Relaxed structures from a DFT study of gaseous CoBr(CO)3; name: bromotricarbonylcobalt

They can include metastable forms and fragments. An ion may have rearranged or come apart. Learned potentials proposed many of the starting structures.

The neutral form of CoBr(CO)3 (1 Br, 3 C, 1 Co and 3 O atoms, triplet), relaxed in ωB97X-D3(BJ):
8
pbc="F F F"
Co 0.103 -0.507 -0.166
Br 0.54 -2.645 -0.86
C -1.729 -0.058 0.189
O -2.822 0.145 0.383
C 0.601 0.92 -1.351
O 0.916 1.715 -2.087
C 0.937 0.074 1.465
O 1.454 0.356 2.426

The cation of CoBr(CO)3 (1 Br, 3 C, 1 Co and 3 O atoms, charge +1, doublet), relaxed in ωB97X-D3(BJ):
8
pbc="F F F"
Co 0.167 0.078 -0.022
Br 2.217 1.049 -0.286
C 0.289 0.791 1.74
O 0.402 1.227 2.762
C 0.419 -0.457 -1.833
O 0.608 -0.747 -2.894
C -1.55 -0.734 0.201
O -2.552 -1.208 0.332

The anion of CoBr(CO)3 (1 Br, 3 C, 1 Co and 3 O atoms, charge -1, doublet), relaxed in ωB97X-D3(BJ):
8
pbc="F F F"
Co -0.138 0.126 0.366
Br -0.201 0.421 2.771
C 0.212 1.669 -0.482
O 0.442 2.608 -1.106
C -1.487 -0.906 -0.215
O -2.31 -1.564 -0.678
C 1.287 -0.864 -0.171
O 2.195 -1.49 -0.485
